Relaxed crystal structures

Ca2RuZn3 (R-3m), relaxed in r2SCAN:
{"group": "R-3m", "cell": {"a": 5.437, "c": 13.059}, "sites": [["Ca", "6c", 0, 0, 0.3721], ["Ru", "3a", 0, 0, 0], ["Zn", "9d", 0.5, 0, 0.5]]}

Sc2RuZn3 (R-3m), relaxed in r2SCAN:
{"group": "R-3m", "cell": {"a": 5.074, "c": 13.049}, "sites": [["Sc", "6c", 0, 0, 0.3729], ["Ru", "3a", 0, 0, 0], ["Zn", "9d", 0.5, 0, 0.5]]}

Ca2RhZn3 (R-3m), relaxed in r2SCAN:
{"group": "R-3m", "cell": {"a": 5.382, "c": 13.322}, "sites": [["Ca", "6c", 0, 0, 0.3722], ["Rh", "3a", 0, 0, 0], ["Zn", "9d", 0.5, 0, 0.5]]}

Ca2Rh3Zn (R-3m), relaxed in r2SCAN:
{"group": "R-3m", "cell": {"a": 5.435, "c": 12.402}, "sites": [["Ca", "6c", 0, 0, 0.3747], ["Rh", "9d", 0.5, 0, 0.5], ["Zn", "3a", 0, 0, 0]]}
